Relaxed structures: ZrSe3 on BiITe

In the stack, the two sheets are strained by up to about 3% to share a cell.

The stack (Bi11I11Se54Te11Zr18), relaxed in r2SCAN+rVV10:
105
Lattice="11.4083 0 0 0.4157 16.03 0 0 0 27.6215" pbc="T T F"
I 2.471 0.485 7.021
I 9.769 1.934 7.016
I 5.67 3.389 7.013
I 1.56 4.841 7.006
I 8.858 6.31 7.008
I 4.742 7.764 7.005
I 0.63 9.227 7.009
I 7.923 10.686 7.011
I 3.802 12.151 7.014
I 11.102 13.605 7.019
I 6.992 15.055 7.019
Bi 11.4 0 9.094
Bi 7.29 1.452 9.093
Bi 3.189 2.911 9.089
Bi 10.485 4.366 9.071
Bi 6.374 5.824 9.068
Bi 2.257 7.281 9.064
Bi 9.558 8.748 9.072
Bi 5.438 10.205 9.063
Bi 1.325 11.664 9.083
Bi 8.624 13.12 9.091
Bi 4.518 14.579 9.096
Te 4.835 0.972 10.808
Te 0.732 2.433 10.788
Te 8.031 3.887 10.775
Te 3.918 5.351 10.774
Te 11.208 6.794 10.766
Te 7.087 8.263 10.752
Te 2.972 9.711 10.76
Te 10.265 11.177 10.784
Te 6.153 12.624 10.786
Te 2.047 14.088 10.793
Te 9.354 15.545 10.802
Se 3.245 2.421 14.342
Se 3.394 7.766 14.339
Se 7.054 2.403 14.372
Se 10.835 2.394 14.396
Se 10.856 4.743 14.365
Se 3.234 4.769 14.447
Se 7.033 4.752 14.394
Se 7.201 7.732 14.435
Se 10.986 7.743 14.414
Se 7.191 10.079 14.361
Se 11.014 10.091 14.405
Se 3.541 13.095 14.353
Se 7.352 13.082 14.406
Se 11.136 13.093 14.358
Se 3.526 15.444 14.39
Se 7.324 15.43 14.368
Se 11.148 15.441 14.383
Se 3.393 10.113 14.454
Zr 1.339 3.564 16.01
Zr 5.145 3.564 16.01
Zr 8.947 3.577 16.007
Zr 1.492 8.908 16.019
Zr 5.293 8.914 16.018
Zr 9.095 8.926 16.021
Zr 1.633 14.255 15.999
Zr 5.432 14.258 16.006
Zr 9.239 14.267 16.005
Se 1.28 0.895 17.005
Se 5.081 0.897 17.005
Se 8.883 0.902 17.006
Se 1.415 6.238 17.012
Se 5.217 6.24 17.012
Se 9.024 6.245 17.012
Se 1.556 11.585 17.01
Se 5.362 11.587 17.01
Se 9.164 11.592 17.009
Se 3.246 3.562 17.992
Se 7.051 3.567 17.991
Se 10.851 3.57 17.99
Se 3.39 8.905 17.999
Se 7.192 8.916 17.999
Se 10.996 8.912 17.999
Se 3.529 14.253 17.985
Se 7.334 14.258 17.987
Se 11.138 14.254 17.986
Zr 3.18 0.894 18.99
Zr 6.983 0.895 18.99
Zr 10.786 0.895 18.988
Zr 3.318 6.235 18.994
Zr 7.121 6.238 18.992
Zr 10.924 6.238 18.994
Zr 3.458 11.582 18.99
Zr 7.261 11.584 18.992
Zr 11.063 11.583 18.992
Se 1.279 2.061 20.62
Se 5.082 2.06 20.621
Se 8.885 2.061 20.621
Se 1.418 5.056 20.604
Se 5.221 5.056 20.603
Se 9.023 5.057 20.603
Se 1.418 7.404 20.624
Se 5.221 7.403 20.624
Se 9.023 7.404 20.624
Se 1.559 10.402 20.602
Se 5.36 10.403 20.602
Se 9.163 10.403 20.603
Se 1.558 12.749 20.622
Se 5.359 12.75 20.622
Se 9.163 12.75 20.623
Se 1.695 15.743 20.601
Se 5.498 15.743 20.601
Se 9.302 15.744 20.6
